Relaxed structures from a DFT study of the (41-51) twin boundary in hcp Ru

They can include metastable forms and reference structures, such as a clean host or a free molecule. Learned potentials proposed many of the starting structures, and made any amorphous part.

One form of the boundary (Ru96), relaxed in r2SCAN:
96
Lattice="5.0477 0 0 1.471 10.5386 0 0 0 24.9528" pbc="T T T"
Ru 2.333 0.033 0.106
Ru 2.727 4.64 0.441
Ru 3.79 2.245 0.604
Ru 4.15 6.871 0.912
Ru 5.248 4.456 1.193
Ru 5.62 9.115 1.402
Ru 1.634 6.693 1.671
Ru 0.535 0.814 1.879
Ru 3.104 8.937 2.161
Ru 1.993 3.025 2.469
Ru 3.056 0.629 2.632
Ru 3.45 5.236 2.967
Ru 4.51 2.851 3.242
Ru 4.907 7.464 3.447
Ru 0.926 5.073 3.748
Ru 6.337 9.706 3.89
Ru 2.38 7.278 4.177
Ru 1.225 1.359 4.421
Ru 3.818 9.561 4.637
Ru 2.691 3.598 5.036
Ru 3.743 1.166 5.176
Ru 4.184 5.817 5.528
Ru 5.233 3.452 5.81
Ru 5.649 8.121 5.834
Ru 1.666 5.692 6.372
Ru 3.141 7.957 6.537
Ru 1.996 10.266 6.499
Ru 1.908 1.825 6.878
Ru 4.537 9.959 7.476
Ru 4.402 1.752 7.592
Ru 5.137 7.021 7.957
Ru 3.802 4.69 8.073
Ru 2.643 7.094 8.671
Ru 2.405 2.688 9.012
Ru 1.26 4.997 9.05
Ru 0.931 0.423 9.177
Ru 4.913 2.852 9.715
Ru 5.969 8.721 9.739
Ru 3.448 0.547 10.021
Ru 4.479 6.435 10.373
Ru 3.426 8.867 10.513
Ru 3.083 4.292 10.912
Ru 1.961 6.628 11.128
Ru 1.644 2.009 11.373
Ru 5.602 4.437 11.66
Ru 1.661 10.343 11.801
Ru 4.171 2.195 12.102
Ru 5.245 8.12 12.307
Ru 4.185 10.506 12.582
Ru 3.792 5.899 12.917
Ru 2.729 8.294 13.08
Ru 2.369 3.667 13.388
Ru 1.271 6.083 13.67
Ru 0.899 1.424 13.878
Ru 4.884 3.846 14.147
Ru 5.984 9.725 14.356
Ru 3.414 1.602 14.637
Ru 4.526 7.514 14.945
Ru 3.463 9.909 15.109
Ru 3.069 5.302 15.443
Ru 2.009 7.687 15.718
Ru 1.612 3.075 15.923
Ru 5.593 5.465 16.224
Ru 0.181 0.832 16.366
Ru 4.139 3.26 16.653
Ru 5.294 9.18 16.897
Ru 2.701 0.977 17.113
Ru 3.828 6.941 17.512
Ru 2.775 9.372 17.652
Ru 2.335 4.722 18.005
Ru 0.87 2.417 18.311
Ru 1.286 7.087 18.287
Ru 4.852 4.846 18.848
Ru 4.523 0.273 18.975
Ru 3.378 2.582 19.013
Ru 4.611 8.714 19.354
Ru 1.981 0.579 19.953
Ru 2.117 8.786 20.069
Ru 1.382 3.517 20.433
Ru 2.717 5.848 20.549
Ru 3.876 3.444 21.148
Ru 5.258 5.542 21.527
Ru 4.114 7.851 21.489
Ru 5.588 10.116 21.654
Ru 0.55 1.817 22.215
Ru 1.605 7.687 22.191
Ru 3.071 9.991 22.497
Ru 2.04 4.103 22.85
Ru 3.093 1.671 22.99
Ru 3.436 6.247 23.389
Ru 4.558 3.911 23.605
Ru 4.875 8.529 23.849
Ru 0.917 6.102 24.136
Ru 4.858 0.196 24.278
Ru 2.348 8.344 24.579
Ru 1.273 2.418 24.784

One form of the boundary (Ru100), relaxed in r2SCAN:
100
Lattice="5.0477 0 0 1.471 10.5386 0 0 0 26.0344" pbc="T T T"
Ru 1.661 3.314 0.208
Ru 2.733 0.898 0.404
Ru 3.107 5.54 0.671
Ru 4.187 3.14 0.963
Ru 4.562 7.755 1.161
Ru 5.634 5.361 1.452
Ru 6.008 9.991 1.68
Ru 2.038 7.582 1.925
Ru 0.942 1.69 2.197
Ru 3.487 9.821 2.44
Ru 2.388 3.914 2.766
Ru 3.465 1.511 2.952
Ru 3.842 6.112 3.215
Ru 4.915 3.724 3.527
Ru 5.27 8.329 3.69
Ru 1.314 5.966 3.983
Ru 0.215 0.053 4.209
Ru 2.734 8.157 4.399
Ru 1.66 2.249 4.765
Ru 4.206 10.435 4.97
Ru 3.086 4.497 5.283
Ru 4.184 2.076 5.524
Ru 4.538 6.685 5.736
Ru 5.632 4.359 6.116
Ru 6 8.992 6.062
Ru 1.943 6.584 6.655
Ru 1.02 0.606 6.838
Ru 3.49 8.76 6.805
Ru 2.455 2.842 7.238
Ru 3.555 0.384 7.788
Ru 5.036 2.631 7.923
Ru 5 6.156 8.404
Ru 1.29 8.429 8.356
Ru 3.873 8.559 9.076
Ru 3.382 4.042 9.188
Ru 2.37 6.365 9.39
Ru 1.882 1.703 9.552
Ru 0.845 4.143 9.872
Ru 1.99 10.07 10.124
Ru 4.443 1.882 10.364
Ru 5.587 7.768 10.745
Ru 4.484 10.23 10.898
Ru 4.155 5.614 11.194
Ru 3.037 7.974 11.448
Ru 2.67 3.36 11.618
Ru 1.618 5.752 11.936
Ru 1.232 1.156 12.155
Ru 5.208 3.532 12.371
Ru 6.306 9.467 12.666
Ru 3.757 1.328 12.927
Ru 4.858 7.224 13.225
Ru 3.785 9.641 13.421
Ru 3.411 4.999 13.688
Ru 2.332 7.398 13.98
Ru 1.957 2.784 14.178
Ru 0.885 5.177 14.469
Ru 0.511 0.548 14.697
Ru 4.48 2.957 14.942
Ru 5.577 8.849 15.214
Ru 3.031 0.717 15.457
Ru 4.131 6.625 15.783
Ru 3.054 9.028 15.969
Ru 2.677 4.427 16.232
Ru 1.604 6.814 16.544
Ru 1.249 2.21 16.707
Ru 5.205 4.573 17
Ru 6.303 10.485 17.226
Ru 3.785 2.382 17.416
Ru 4.858 8.289 17.783
Ru 2.313 0.103 17.987
Ru 3.433 6.042 18.3
Ru 2.335 8.462 18.541
Ru 1.981 3.853 18.753
Ru 0.519 1.547 19.079
Ru 0.886 6.179 19.133
Ru 4.576 3.955 19.672
Ru 3.029 1.779 19.822
Ru 5.499 9.932 19.855
Ru 4.063 7.697 20.256
Ru 2.963 10.154 20.805
Ru 1.482 7.908 20.94
Ru 5.229 2.11 21.373
Ru 1.519 4.383 21.422
Ru 2.646 1.979 22.093
Ru 3.137 6.497 22.205
Ru 4.149 4.174 22.407
Ru 4.637 8.835 22.569
Ru 5.674 6.395 22.889
Ru 4.529 0.469 23.141
Ru 2.076 8.657 23.381
Ru 0.932 2.771 23.762
Ru 2.034 0.309 23.915
Ru 2.364 4.925 24.211
Ru 3.482 2.564 24.465
Ru 3.848 7.178 24.635
Ru 4.901 4.787 24.954
Ru 5.287 9.383 25.172
Ru 1.311 7.006 25.388
Ru 0.213 1.072 25.683
Ru 2.761 9.211 25.944

One form of the boundary (Ru94), relaxed in r2SCAN:
94
Lattice="5.0477 0 0 1.471 10.5386 0 0 0 24.5032" pbc="T T T"
Ru 3.068 2.95 0.296
Ru 3.462 7.556 0.484
Ru 4.525 5.168 0.789
Ru 4.886 9.792 1.042
Ru 5.986 7.381 1.256
Ru 4.883 1.475 1.525
Ru 2.357 9.601 1.749
Ru 1.275 3.712 2.105
Ru 2.354 1.314 2.313
Ru 2.718 5.924 2.562
Ru 3.803 3.536 2.801
Ru 4.155 8.117 2.992
Ru 5.247 5.766 3.379
Ru 5.596 10.382 3.526
Ru 1.678 7.975 3.768
Ru 0.557 2.064 4.084
Ru 3.04 10.15 4.277
Ru 1.993 4.31 4.607
Ru 3.135 1.962 4.839
Ru 3.407 6.532 5.178
Ru 4.517 4.142 5.302
Ru 4.941 8.688 5.342
Ru 0.891 6.316 6.159
Ru 2.458 0.174 6.498
Ru 1.317 2.644 6.522
Ru 2.371 8.604 6.541
Ru 4.91 0.59 6.762
Ru 4.526 4.211 7.709
Ru 4.916 8.647 7.681
Ru 3.371 6.555 7.862
Ru 3.115 2.01 8.208
Ru 1.988 4.365 8.416
Ru 3.037 10.185 8.743
Ru 0.551 2.089 8.941
Ru 1.669 8.007 9.282
Ru 5.609 10.419 9.459
Ru 5.228 5.808 9.707
Ru 4.161 8.16 10.054
Ru 3.797 3.575 10.224
Ru 2.701 5.961 10.484
Ru 2.35 1.347 10.708
Ru 1.266 3.753 10.941
Ru 2.35 9.635 11.265
Ru 4.877 1.518 11.505
Ru 5.974 7.418 11.788
Ru 4.875 9.824 11.997
Ru 4.523 5.203 12.235
Ru 3.45 7.589 12.548
Ru 3.057 2.983 12.735
Ru 1.993 5.371 13.041
Ru 1.633 0.747 13.294
Ru 0.533 3.158 13.508
Ru 1.636 9.063 13.777
Ru 4.162 0.937 14
Ru 5.243 6.827 14.357
Ru 4.164 9.225 14.565
Ru 3.801 4.615 14.813
Ru 2.716 7.003 15.053
Ru 2.364 2.421 15.243
Ru 1.272 4.772 15.631
Ru 0.922 0.156 15.777
Ru 4.841 2.564 16.019
Ru 5.962 8.474 16.336
Ru 3.479 0.388 16.529
Ru 4.526 6.229 16.858
Ru 3.384 8.577 17.091
Ru 3.112 4.007 17.429
Ru 1.578 1.85 17.594
Ru 2.001 6.396 17.553
Ru 5.627 4.222 18.411
Ru 4.06 10.365 18.75
Ru 4.148 1.934 18.793
Ru 5.201 7.895 18.774
Ru 1.608 9.949 19.014
Ru 1.603 1.891 19.933
Ru 1.992 6.328 19.961
Ru 3.148 3.984 20.114
Ru 3.404 8.529 20.46
Ru 4.531 6.174 20.668
Ru 3.482 0.354 20.995
Ru 5.968 8.45 21.193
Ru 4.85 2.531 21.534
Ru 0.91 0.12 21.711
Ru 1.291 4.731 21.959
Ru 2.358 2.378 22.306
Ru 2.722 6.963 22.476
Ru 3.818 4.578 22.736
Ru 4.169 9.191 22.959
Ru 5.253 6.785 23.193
Ru 4.169 0.904 23.516
Ru 1.642 9.021 23.757
Ru 0.545 3.121 24.04
Ru 1.644 0.715 24.249
Ru 1.995 5.335 24.487

One form of the boundary (Ru186), relaxed in r2SCAN:
186
Lattice="10.0955 0 0 -3.5768 10.5386 0 0 0 24.265" pbc="T T T"
Ru 2.244 3.15 0.12
Ru 7.285 3.151 0.092
Ru -2.403 7.77 0.305
Ru 2.631 7.761 0.337
Ru 3.673 5.343 0.59
Ru -1.343 5.371 0.57
Ru -0.956 9.984 0.802
Ru 4.065 10.014 0.809
Ru 0.124 7.588 1.066
Ru 5.14 7.613 1.055
Ru 4.038 1.71 1.361
Ru 9.061 1.671 1.357
Ru 6.619 9.842 1.509
Ru 1.559 9.888 1.537
Ru 0.453 3.838 1.933
Ru 5.437 3.868 1.898
Ru 1.545 1.452 2.067
Ru 6.574 1.478 2.202
Ru 1.865 6.082 2.338
Ru 6.911 6.158 2.296
Ru 7.904 3.845 2.548
Ru -1.689 8.345 2.765
Ru 3.345 8.37 2.794
Ru 2.926 3.647 2.866
Ru -0.685 5.881 3.071
Ru 4.379 5.896 3.073
Ru 3.416 0.172 3.341
Ru 4.869 10.508 3.279
Ru 0.843 8.333 3.521
Ru 5.89 8.251 3.503
Ru 0.534 2.187 4.22
Ru -2.633 10.206 4.209
Ru 2.345 10.336 4.205
Ru 8.322 2.247 4.252
Ru 6.172 4.563 4.598
Ru 1.134 4.651 4.703
Ru 2.588 6.815 4.663
Ru 7.634 6.788 4.664
Ru 4.616 2.196 5.11
Ru 0.016 6.926 5.288
Ru 5.09 6.867 5.311
Ru 3.66 4.648 5.465
Ru -1.417 4.654 5.503
Ru 8.215 0 5.84
Ru 3.144 0.053 5.801
Ru 2.168 2.527 6.088
Ru 7.051 2.525 6.178
Ru -1.879 8.493 6.375
Ru 3.192 8.505 6.355
Ru 0.651 0.326 6.634
Ru 5.683 0.28 6.655
Ru 1.747 6.13 6.943
Ru 6.804 6.131 6.968
Ru 0.63 8.599 7.175
Ru 5.681 8.583 7.181
Ru 5.324 3.969 7.345
Ru 0.301 3.966 7.36
Ru -0.778 6.339 7.677
Ru 4.277 6.354 7.685
Ru 3.899 1.712 7.823
Ru 8.923 1.709 7.861
Ru 2.83 4.097 8.132
Ru 7.873 4.075 8.126
Ru -1.144 10.069 8.433
Ru 3.91 10.055 8.443
Ru 1.366 1.917 8.575
Ru 6.397 1.896 8.651
Ru -2.57 7.822 8.905
Ru 2.483 7.825 8.906
Ru 1.39 10.214 9.177
Ru 6.455 10.222 9.155
Ru 1.021 5.567 9.412
Ru 6.075 5.566 9.431
Ru -0.043 7.988 9.643
Ru 5.005 7.986 9.672
Ru -0.413 3.368 9.898
Ru 4.624 3.375 9.909
Ru -1.503 5.768 10.193
Ru 3.541 5.765 10.179
Ru 3.165 1.145 10.397
Ru 8.227 1.139 10.391
Ru 2.116 3.549 10.676
Ru 7.151 3.532 10.66
Ru -1.846 9.429 10.954
Ru 3.194 9.427 10.968
Ru 0.647 1.318 11.169
Ru 5.682 1.32 11.178
Ru 1.751 7.218 11.449
Ru 6.791 7.226 11.482
Ru 0.667 9.601 11.713
Ru 5.719 9.623 11.707
Ru 5.347 5.013 11.945
Ru 0.323 5.012 11.952
Ru -0.766 7.387 12.225
Ru 4.275 7.388 12.253
Ru 8.921 2.768 12.438
Ru 3.887 2.777 12.469
Ru 2.846 5.195 12.723
Ru 7.862 5.167 12.702
Ru 2.454 0.525 12.941
Ru 7.474 0.555 12.935
Ru 1.378 2.925 13.187
Ru 6.395 2.95 13.198
Ru 2.481 8.829 13.493
Ru -2.543 8.867 13.489
Ru -0.1 0.697 13.641
Ru 4.96 0.651 13.669
Ru 1.082 6.671 14.03
Ru 6.066 6.701 14.065
Ru 4.974 9.086 14.2
Ru -0.055 9.061 14.334
Ru -0.392 4.381 14.428
Ru 4.654 4.456 14.471
Ru -1.385 6.694 14.681
Ru 3.174 2.168 14.927
Ru 8.208 2.193 14.897
Ru 3.593 6.891 14.999
Ru 2.14 4.643 15.206
Ru 7.204 4.657 15.203
Ru 1.65 0.03 15.412
Ru 3.102 10.367 15.474
Ru 0.629 2.288 15.636
Ru 5.675 2.206 15.653
Ru 4.174 0.203 16.337
Ru 9.152 0.332 16.342
Ru -1.803 8.291 16.385
Ru 5.984 8.351 16.352
Ru 0.347 5.975 16.731
Ru 3.931 3.723 16.795
Ru -1.116 3.751 16.796
Ru 5.384 5.887 16.836
Ru 1.903 8.343 17.242
Ru 6.502 3.613 17.421
Ru 1.429 3.671 17.444
Ru 2.858 5.89 17.598
Ru 7.936 5.885 17.635
Ru 3.375 10.486 17.934
Ru 1.88 0 17.973
Ru 4.351 8.012 18.221
Ru -0.532 8.013 18.31
Ru 3.327 2.033 18.488
Ru 8.398 2.045 18.508
Ru 5.868 10.213 18.766
Ru 0.836 10.258 18.787
Ru -0.286 4.408 19.1
Ru 4.771 4.408 19.075
Ru 5.889 1.94 19.308
Ru 0.838 1.956 19.313
Ru 1.195 6.57 19.477
Ru 6.218 6.572 19.492
Ru 2.242 4.185 19.818
Ru 7.296 4.199 19.809
Ru -2.405 8.83 19.993
Ru 2.62 8.827 19.956
Ru 3.688 6.441 20.265
Ru -1.355 6.463 20.258
Ru 2.609 0.484 20.575
Ru 7.663 0.47 20.566
Ru 5.153 8.622 20.707
Ru 0.121 8.643 20.783
Ru 4.035 2.714 21.039
Ru 9.089 2.717 21.037
Ru 0.063 0.316 21.287
Ru 5.128 0.325 21.309
Ru 5.498 4.972 21.544
Ru 0.443 4.972 21.563
Ru 1.514 2.553 21.804
Ru 6.562 2.55 21.776
Ru 1.895 7.164 22.041
Ru 6.932 7.17 22.031
Ru 2.978 4.773 22.311
Ru 8.021 4.771 22.326
Ru -1.709 9.4 22.524
Ru 3.354 9.393 22.53
Ru -0.632 7.006 22.792
Ru 4.403 6.99 22.809
Ru 3.325 1.112 23.1
Ru 8.365 1.11 23.086
Ru 0.837 9.218 23.31
Ru 5.871 9.221 23.301
Ru -0.273 3.313 23.614
Ru 4.768 3.321 23.582
Ru 0.8 0.916 23.84
Ru 5.852 0.938 23.845
Ru 1.172 5.526 24.077
Ru 6.196 5.527 24.084

The cleaved cell (Ru100, net moment 4.3 μB), relaxed in r2SCAN:
100
Lattice="5.0477 0 0 1.471 10.5386 0 0 0 39.0344" pbc="T T F"
Ru 1.239 8.353 6.729
Ru 4.868 6.182 7.187
Ru 3.77 8.592 7.375
Ru 3.404 3.985 7.658
Ru 2.339 6.387 7.822
Ru 1.958 1.752 8.14
Ru 0.885 4.121 8.324
Ru 1.984 10.041 8.552
Ru 4.494 1.87 8.824
Ru 5.56 7.817 9.096
Ru 4.496 10.203 9.322
Ru 4.127 5.59 9.59
Ru 3.043 7.979 9.831
Ru 2.688 3.355 10.067
Ru 1.611 5.747 10.344
Ru 1.254 1.132 10.59
Ru 5.208 3.522 10.816
Ru 6.308 9.446 11.111
Ru 3.773 1.308 11.335
Ru 4.861 7.217 11.64
Ru 3.784 9.624 11.858
Ru 3.409 5 12.13
Ru 2.335 7.389 12.391
Ru 1.969 2.774 12.614
Ru 0.884 5.172 12.891
Ru 0.511 0.539 13.132
Ru 4.491 2.953 13.373
Ru 5.585 8.84 13.637
Ru 3.034 0.707 13.887
Ru 4.133 6.615 14.2
Ru 3.063 9.018 14.394
Ru 2.678 4.416 14.66
Ru 1.606 6.806 14.972
Ru 1.251 2.196 15.137
Ru 5.207 4.562 15.427
Ru 6.307 10.472 15.654
Ru 3.786 2.369 15.842
Ru 4.863 8.278 16.208
Ru 2.314 0.091 16.411
Ru 3.436 6.037 16.721
Ru 2.338 8.451 16.964
Ru 1.982 3.844 17.18
Ru 0.523 1.54 17.507
Ru 0.892 6.176 17.554
Ru 4.58 3.951 18.093
Ru 3.041 1.766 18.25
Ru 5.5 9.921 18.276
Ru 4.067 7.687 18.681
Ru 2.967 10.147 19.228
Ru 1.484 7.901 19.369
Ru 5.24 2.118 19.798
Ru 1.525 4.392 19.845
Ru 2.65 1.992 20.514
Ru 3.147 6.508 20.639
Ru 4.153 4.184 20.834
Ru 4.645 8.844 20.994
Ru 5.682 6.407 21.324
Ru 4.536 0.481 21.567
Ru 2.083 8.669 21.808
Ru 0.935 2.777 22.188
Ru 2.041 0.319 22.339
Ru 2.366 4.934 22.638
Ru 3.486 2.571 22.884
Ru 3.854 7.19 23.066
Ru 4.905 4.795 23.376
Ru 5.294 9.389 23.601
Ru 1.319 7.016 23.824
Ru 0.217 1.076 24.1
Ru 2.769 9.217 24.378
Ru 1.672 3.324 24.663
Ru 2.738 0.901 24.865
Ru 3.11 5.556 25.136
Ru 4.197 3.15 25.411
Ru 4.576 7.774 25.635
Ru 5.634 5.381 25.9
Ru 6.013 9.996 26.146
Ru 2.051 7.605 26.4
Ru 0.944 1.685 26.657
Ru 3.491 9.826 26.894
Ru 2.396 3.924 27.183
Ru 3.468 1.514 27.4
Ru 3.849 6.144 27.689
Ru 4.92 3.747 27.927
Ru 5.29 8.352 28.206
Ru 1.33 5.966 28.438
Ru 0.22 0.04 28.692
Ru 2.768 8.187 28.961
Ru 1.654 2.274 29.208
Ru 4.206 10.419 29.443
Ru 3.105 4.501 29.716
Ru 4.169 2.114 29.941
Ru 4.571 6.703 30.207
Ru 5.64 4.339 30.486
Ru 6.01 8.953 30.702
Ru 2.037 6.588 30.89
Ru 0.951 0.683 31.212
Ru 3.484 8.816 31.371
Ru 2.381 2.888 31.662
Ru 3.479 0.474 31.846
Ru 4.896 2.647 32.305

The cleaved cell (Ru100, net moment 1.7 μB), relaxed in r2SCAN:
100
Lattice="5.0477 0 0 1.471 10.5386 0 0 0 39.0344" pbc="T T F"
Ru 5.088 2.341 6.947
Ru 1.221 8.426 7.192
Ru 3.856 0.301 7.422
Ru 4.847 6.23 7.641
Ru 3.786 8.618 7.849
Ru 3.446 3.953 8.099
Ru 2.349 6.32 8.325
Ru 1.93 1.745 8.585
Ru 0.92 4.131 8.809
Ru 1.975 10.068 9.088
Ru 4.465 1.892 9.365
Ru 5.559 7.801 9.56
Ru 4.48 10.206 9.835
Ru 4.144 5.574 10.065
Ru 3.031 7.974 10.322
Ru 2.68 3.353 10.585
Ru 1.603 5.756 10.842
Ru 1.241 1.14 11.113
Ru 5.203 3.544 11.353
Ru 6.299 9.445 11.613
Ru 3.761 1.312 11.882
Ru 4.852 7.221 12.132
Ru 3.779 9.617 12.376
Ru 3.402 5.005 12.632
Ru 2.33 7.394 12.892
Ru 1.96 2.782 13.125
Ru 0.877 5.177 13.394
Ru 0.504 0.536 13.642
Ru 4.485 2.952 13.878
Ru 5.574 8.838 14.144
Ru 3.025 0.707 14.402
Ru 4.127 6.615 14.702
Ru 3.051 9.017 14.902
Ru 2.674 4.42 15.166
Ru 1.598 6.81 15.477
Ru 1.243 2.2 15.648
Ru 5.202 4.57 15.938
Ru 6.3 10.478 16.163
Ru 3.778 2.373 16.357
Ru 4.857 8.283 16.716
Ru 2.307 0.096 16.921
Ru 3.429 6.042 17.225
Ru 2.331 8.457 17.471
Ru 1.977 3.848 17.69
Ru 0.518 1.542 18.019
Ru 0.885 6.179 18.06
Ru 4.572 3.953 18.602
Ru 3.037 1.768 18.762
Ru 5.488 9.919 18.788
Ru 4.057 7.69 19.188
Ru 2.949 10.147 19.751
Ru 1.476 7.899 19.876
Ru 5.237 2.131 20.307
Ru 1.518 4.406 20.353
Ru 2.644 2.007 21.023
Ru 3.142 6.517 21.156
Ru 4.146 4.193 21.345
Ru 4.639 8.848 21.502
Ru 5.675 6.416 21.839
Ru 4.528 0.49 22.074
Ru 2.078 8.678 22.314
Ru 0.926 2.786 22.696
Ru 2.035 0.324 22.844
Ru 2.359 4.944 23.149
Ru 3.478 2.579 23.395
Ru 3.847 7.201 23.577
Ru 4.898 4.802 23.888
Ru 5.288 9.398 24.108
Ru 1.31 7.024 24.342
Ru 0.211 1.084 24.608
Ru 2.763 9.227 24.891
Ru 1.664 3.332 25.176
Ru 2.735 0.909 25.368
Ru 3.104 5.565 25.647
Ru 4.188 3.161 25.915
Ru 4.567 7.786 26.153
Ru 5.628 5.393 26.409
Ru 6.009 10.007 26.656
Ru 2.04 7.611 26.91
Ru 0.945 1.694 27.146
Ru 3.484 9.834 27.422
Ru 2.386 3.929 27.686
Ru 3.471 1.525 27.921
Ru 3.835 6.142 28.201
Ru 4.911 3.737 28.45
Ru 5.264 8.362 28.716
Ru 1.328 5.961 28.975
Ru 0.192 0.053 29.199
Ru 2.743 8.189 29.478
Ru 1.646 2.279 29.671
Ru 4.205 10.455 29.946
Ru 3.153 4.519 30.228
Ru 4.161 2.129 30.449
Ru 4.583 6.708 30.715
Ru 0.632 4.338 30.94
Ru 6.017 9.006 31.187
Ru 2.033 6.616 31.398
Ru 1.037 0.69 31.613
Ru 3.453 8.813 31.845
Ru 2.275 2.723 32.088
